Relaxed structures: Fm-3m CaSe(100) on P-3m1 SrMg2As2(10-11)

8 cells of CaSe(100) on 4 of SrMg2As2(10-11), with [01-1] along [2-1-1-3]; the film is strained by +3.0% and +1.4% in the plane and −0.6% along its normal. The learned potential PET-MAD placed the film on the substrate, for up to three pairs of terminations. DFT then relaxed up to 6 Å on each side of the interface, with the rest of the substrate held and the rest of the film rigid, and the same atoms of each slab alone.

The interface (48 As, 56 Ca, 48 Mg, 56 Se and 24 Sr atoms), relaxed in r2SCAN+rVV10:
232
Lattice="2.201 8.3142 0 -15.4069 8.3142 0 0 0 51.84" pbc="T T F"
Mg -6.604 4.292 6.679
Mg -2.203 4.292 6.679
Mg -13.208 12.606 6.679
Mg -8.806 12.606 6.679
As -8.805 5.594 7.091
As -4.403 5.594 7.091
As -0.001 5.594 7.091
As -11.006 13.909 7.091
Sr -11.007 7.932 7.358
Sr -6.605 7.932 7.358
Sr -2.203 7.932 7.358
Sr -13.208 16.247 7.358
As -2.203 1.861 7.591
As -13.208 10.175 7.591
As -8.806 10.175 7.591
As -4.404 10.175 7.591
Mg -4.403 3.101 8.429
Mg -0.001 3.102 8.429
Mg -11.006 11.416 8.429
Mg -6.604 11.416 8.429
Mg -8.805 6.01 9.737
Mg -4.402 6.01 9.737
Mg -0.001 6.01 9.737
Mg -11.006 14.324 9.737
As -11.007 7.33 10.485
As -6.605 7.331 10.485
As -2.203 7.331 10.485
As -13.208 15.645 10.485
Sr -2.203 1.328 10.758
Sr -13.208 9.642 10.758
Sr -8.806 9.642 10.758
Sr -4.404 9.642 10.758
As -4.403 3.625 11.027
As -0.001 3.625 11.027
As -11.006 11.939 11.027
As -6.604 11.939 11.027
Mg -6.603 4.927 11.748
Mg -2.201 4.927 11.748
Mg -13.206 13.241 11.748
Mg -8.804 13.241 11.748
Mg -11.005 7.78 13.136
Mg -6.603 7.78 13.136
Mg -2.201 7.78 13.136
Mg -13.206 16.094 13.136
As -13.206 9.079 13.896
As -8.804 9.079 13.896
As -4.402 9.079 13.896
As 0 9.079 13.896
Sr -4.402 3.07 14.136
Sr 0 3.07 14.136
Sr -11.005 11.384 14.136
Sr -6.603 11.384 14.136
As -6.603 5.376 14.377
As -2.201 5.376 14.377
As -13.206 13.69 14.377
As -8.804 13.69 14.377
Mg -8.804 6.675 15.136
Mg -4.402 6.675 15.136
Mg 0 6.675 15.136
Mg -11.005 14.989 15.136
Mg -2.201 1.213 16.524
Mg -13.206 9.528 16.524
Mg -8.804 9.528 16.524
Mg -4.402 9.528 16.524
As -4.402 2.513 17.284
As 0 2.513 17.284
As -11.005 10.827 17.284
As -6.603 10.827 17.284
Sr -6.603 4.818 17.524
Sr -2.201 4.818 17.524
Sr -13.206 13.132 17.524
Sr -8.804 13.132 17.524
As -8.804 7.124 17.764
As -4.402 7.124 17.764
As 0 7.124 17.764
As -11.005 15.438 17.764
Mg 0 0.109 18.524
Mg -11.005 8.423 18.524
Mg -6.603 8.423 18.524
Mg -2.201 8.423 18.524
Mg -4.402 2.961 19.912
Mg 0 2.961 19.912
Mg -11.005 11.276 19.912
Mg -6.603 11.276 19.912
As -13.208 12.592 20.649
As -8.792 12.612 20.64
As -2.227 4.224 20.657
As -6.612 4.256 20.671
Sr -4.42 6.543 20.922
Sr -0.027 6.51 20.929
Sr -8.791 6.605 20.909
Sr -10.998 14.915 20.883
As -2.223 8.816 21.139
As 0.022 0.547 21.17
As -10.975 8.905 21.16
As -6.6 8.87 21.159
Mg -2.218 1.768 21.845
Mg -4.391 10.146 21.885
Mg -13.174 10.211 21.939
Mg -8.773 10.236 21.901
Mg -8.725 13.216 23.217
Mg -2.255 4.616 23.266
Mg -6.602 4.743 23.271
Mg -13.162 13.093 23.275
As -10.979 14.555 23.998
As -8.803 6.141 24.149
As -0.118 5.808 24.154
As -4.47 5.892 24.217
Sr -2.287 8.106 24.299
Sr 2.069 8.12 24.275
Sr -6.622 8.335 24.33
Sr -10.951 8.486 24.313
As -2.212 2.06 24.454
As -4.381 10.534 24.5
As -8.675 10.769 24.509
As -12.959 10.776 24.552
Mg 0.061 3.277 24.968
Mg -4.345 3.4 25.098
Mg -6.465 12.029 25.137
Mg -10.743 12.226 25.093
Ca -5.257 5.904 27.4
Ca -9.436 6.632 27.434
Se 0.136 2.288 27.549
Ca -1.206 5.054 27.482
Se 1.431 6.457 27.517
Ca -13.536 7.59 27.546
Se -2.689 7.555 27.469
Se -6.875 8.301 27.48
Se -11.051 9.125 27.509
Ca -0.144 9.118 27.539
Ca -4.314 10.008 27.518
Se -10.038 13.255 27.53
Se -3.908 3.353 27.644
Ca -8.538 10.728 27.551
Ca -12.722 11.871 27.596
Se -5.894 12.43 27.627
Se -1.263 4.808 30.431
Se -5.39 5.803 30.422
Ca 1.355 6.335 30.436
Se -9.536 6.738 30.425
Ca -2.772 7.392 30.444
Se -13.64 7.821 30.448
Ca -6.907 8.332 30.443
Ca -11.043 9.319 30.448
Ca 0.216 2.163 30.466
Ca -3.895 3.239 30.496
Se -0.17 8.953 30.465
Se -4.302 9.94 30.466
Se -8.447 10.885 30.476
Se -12.576 11.961 30.471
Ca -5.819 12.502 30.488
Ca -9.945 13.471 30.458
Se 0.239 2.13 33.388
Se -3.888 3.169 33.388
Ca -1.274 4.728 33.388
Ca -5.401 5.767 33.388
Se 1.34 6.287 33.388
Ca -9.528 6.806 33.388
Se -2.787 7.326 33.388
Ca -13.655 7.846 33.388
Se -6.914 8.365 33.388
Ca -0.174 8.885 33.388
Se -11.041 9.405 33.388
Ca -4.3 9.924 33.388
Ca -8.427 10.964 33.388
Ca -12.554 12.003 33.388
Se -5.814 12.523 33.388
Se -9.94 13.562 33.388
Ca 0.239 2.13 36.331
Ca -3.888 3.169 36.331
Se -1.274 4.728 36.331
Se -5.401 5.767 36.331
Ca 1.34 6.287 36.331
Se -9.528 6.806 36.331
Ca -2.787 7.326 36.331
Se -13.655 7.846 36.331
Ca -6.914 8.365 36.331
Se -0.174 8.885 36.331
Ca -11.041 9.405 36.331
Se -4.3 9.924 36.331
Se -8.427 10.964 36.331
Se -12.554 12.003 36.331
Ca -5.814 12.523 36.331
Ca -9.94 13.562 36.331
Se 0.239 2.13 39.274
Se -3.888 3.169 39.274
Ca -1.274 4.728 39.274
Ca -5.401 5.767 39.274
Se 1.34 6.287 39.274
Ca -9.528 6.806 39.274
Se -2.787 7.326 39.274
Ca -13.655 7.846 39.274
Se -6.914 8.365 39.274
Ca -0.174 8.885 39.274
Se -11.041 9.405 39.274
Ca -4.3 9.924 39.274
Ca -8.427 10.964 39.274
Ca -12.554 12.003 39.274
Se -5.814 12.523 39.274
Se -9.94 13.562 39.274
Ca 0.241 2.132 42.234
Ca -3.886 3.171 42.234
Se -1.277 4.729 42.191
Se -5.404 5.768 42.191
Ca 1.342 6.289 42.234
Se -9.531 6.807 42.191
Ca -2.785 7.328 42.234
Se -13.657 7.846 42.191
Ca -6.912 8.368 42.234
Se -0.176 8.886 42.191
Ca -11.039 9.407 42.234
Se -4.303 9.925 42.191
Se -8.43 10.964 42.191
Se -12.557 12.003 42.191
Ca -5.812 12.525 42.234
Ca -9.938 13.564 42.234
Ca -1.274 4.729 45.065
Ca -5.401 5.768 45.065
Ca -9.528 6.807 45.065
Ca -13.655 7.846 45.065
Ca -0.174 8.886 45.065
Ca -4.301 9.925 45.065
Ca -8.428 10.964 45.065
Ca -12.554 12.003 45.065
Se 0.239 2.131 45.175
Se -3.888 3.17 45.175
Se 1.339 6.288 45.175
Se -2.788 7.327 45.175
Se -6.915 8.367 45.175
Se -11.041 9.406 45.175
Se -5.814 12.524 45.175
Se -9.941 13.563 45.175

The strained slab of Fm-3m CaSe(100) alone (56 Ca and 56 Se atoms), relaxed in r2SCAN+rVV10:
112
Lattice="2.201 8.3142 0 -15.4069 8.3142 0 0 0 30.72" pbc="T T F"
Se 0.24 2.131 6.516
Se -3.887 3.169 6.518
Se 1.34 6.287 6.516
Se -2.786 7.327 6.516
Se -6.914 8.365 6.516
Se -11.04 9.405 6.516
Se -5.813 12.523 6.516
Se -9.94 13.561 6.515
Ca -1.272 4.728 6.628
Ca -5.402 5.765 6.628
Ca -9.526 6.804 6.628
Ca -13.656 7.844 6.627
Ca -0.177 8.884 6.628
Ca -4.298 9.922 6.627
Ca -8.429 10.962 6.628
Ca -12.552 11.999 6.627
Ca 0.239 2.13 9.457
Ca -3.886 3.168 9.457
Se -1.275 4.728 9.499
Se -5.401 5.767 9.499
Ca 1.341 6.288 9.458
Se -9.528 6.806 9.499
Ca -2.787 7.325 9.457
Se -13.655 7.846 9.499
Ca -6.914 8.364 9.457
Se -0.174 8.886 9.499
Ca -11.038 9.404 9.457
Se -4.301 9.924 9.498
Se -8.428 10.964 9.499
Se -12.555 12.003 9.499
Ca -5.813 12.52 9.458
Ca -9.941 13.56 9.457
Se 0.241 2.129 12.418
Se -3.886 3.168 12.418
Ca -1.272 4.727 12.418
Ca -5.399 5.767 12.418
Se 1.342 6.286 12.418
Ca -9.526 6.806 12.418
Se -2.785 7.325 12.418
Ca -13.653 7.845 12.418
Se -6.912 8.365 12.418
Ca -0.172 8.884 12.418
Se -11.039 9.404 12.418
Ca -4.298 9.924 12.418
Ca -8.425 10.963 12.418
Ca -12.552 12.002 12.418
Se -5.812 12.522 12.418
Se -9.938 13.561 12.418
Ca 0.241 2.129 15.361
Ca -3.886 3.168 15.361
Se -1.272 4.727 15.361
Se -5.399 5.767 15.361
Ca 1.342 6.286 15.361
Se -9.526 6.806 15.361
Ca -2.785 7.325 15.361
Se -13.653 7.845 15.361
Ca -6.912 8.365 15.361
Se -0.172 8.884 15.361
Ca -11.039 9.404 15.361
Se -4.298 9.924 15.361
Se -8.425 10.963 15.361
Se -12.552 12.002 15.361
Ca -5.812 12.522 15.361
Ca -9.938 13.561 15.361
Se 0.241 2.129 18.303
Se -3.886 3.168 18.303
Ca -1.272 4.727 18.303
Ca -5.399 5.767 18.303
Se 1.342 6.286 18.303
Ca -9.526 6.806 18.303
Se -2.785 7.325 18.303
Ca -13.653 7.845 18.303
Se -6.912 8.365 18.303
Ca -0.172 8.884 18.303
Se -11.039 9.404 18.303
Ca -4.298 9.924 18.303
Ca -8.425 10.963 18.303
Ca -12.552 12.002 18.303
Se -5.812 12.522 18.303
Se -9.938 13.561 18.303
Se -1.275 4.728 21.221
Se -5.402 5.767 21.221
Se -9.529 6.806 21.221
Se -13.655 7.846 21.221
Se -0.174 8.885 21.221
Se -4.301 9.924 21.221
Se -8.428 10.963 21.221
Se -12.555 12.003 21.221
Ca 0.243 2.131 21.264
Ca -3.884 3.171 21.264
Ca 1.344 6.288 21.264
Ca -2.783 7.327 21.264
Ca -6.91 8.367 21.264
Ca -11.037 9.406 21.264
Ca -5.809 12.524 21.264
Ca -9.936 13.563 21.264
Ca -1.272 4.728 24.095
Ca -5.399 5.767 24.095
Ca -9.526 6.806 24.095
Ca -13.653 7.846 24.095
Ca -0.172 8.885 24.095
Ca -4.299 9.924 24.095
Ca -8.425 10.963 24.095
Ca -12.552 12.003 24.095
Se 0.241 2.13 24.205
Se -3.886 3.169 24.205
Se 1.341 6.287 24.205
Se -2.786 7.327 24.205
Se -6.913 8.366 24.205
Se -11.04 9.405 24.205
Se -5.812 12.523 24.205
Se -9.939 13.562 24.205
